Relaxed structures from a DFT study of a 5-layer stack of MoS2 in AbA CaC AbA BaB AbA stacking; sites lettered from the bottom, anions in capitals

They can include metastable forms, forms that only their symmetry keeps from distorting, and reference structures, such as a clean host or a free molecule. Many lattices were held, and may come from another functional.

A free-standing sheet (5 Mo and 10 S atoms), relaxed in r2SCAN+rVV10:
15
Lattice="2.7463 -1.5856 0 2.7463 1.5856 0 0 0 43" pbc="T T F"
S 0 0 7.507
Mo 1.831 0 9.065
S 0 0 10.624
S 3.662 0 13.723
Mo 0 0 15.281
S 3.662 0 16.84
S 0 0 19.929
Mo 1.831 0 21.487
S 0 0 23.046
S 1.831 0 26.156
Mo 0 0 27.715
S 1.831 0 29.274
S 0 0 32.392
Mo 1.831 0 33.951
S 0 0 35.51

A free-standing sheet (5 Mo and 10 S atoms), relaxed in rev-vdW-DF2:
15
Lattice="2.7394 -1.5816 0 2.7394 1.5816 0 0 0 43" pbc="T T F"
S 0 0 7.591
Mo 1.826 0 9.163
S 0 0 10.734
S 3.653 0 13.752
Mo 0 0 15.324
S 3.653 0 16.896
S 0 0 19.913
Mo 1.826 0 21.484
S 0 0 23.058
S 1.826 0 26.098
Mo 0 0 27.671
S 1.826 0 29.243
S 0 0 32.285
Mo 1.826 0 33.858
S 0 0 35.429

A free-standing sheet (5 Mo and 10 S atoms), relaxed in optB86b-vdW:
15
Lattice="2.7376 -1.5805 0 2.7376 1.5805 0 0 0 43" pbc="T T F"
S 0 0 7.55
Mo 1.825 0 9.122
S 0 0 10.694
S 3.65 0 13.732
Mo 0 0 15.305
S 3.65 0 16.877
S 0 0 19.914
Mo 1.825 0 21.486
S 0 0 23.059
S 1.825 0 26.118
Mo 0 0 27.691
S 1.825 0 29.264
S 0 0 32.324
Mo 1.825 0 33.897
S 0 0 35.468

A free-standing sheet (5 Mo and 10 S atoms), relaxed in LDA:
15
Lattice="2.7023 -1.5602 0 2.7023 1.5602 0 0 0 43" pbc="T T F"
S 0 0 7.898
Mo 1.802 0 9.455
S 0 0 11.013
S 3.603 0 13.909
Mo 0 0 15.467
S 3.603 0 17.025
S 0 0 19.923
Mo 1.802 0 21.481
S 0 0 23.04
S 1.802 0 25.968
Mo 0 0 27.527
S 1.802 0 29.086
S 0 0 32.011
Mo 1.802 0 33.571
S 0 0 35.127
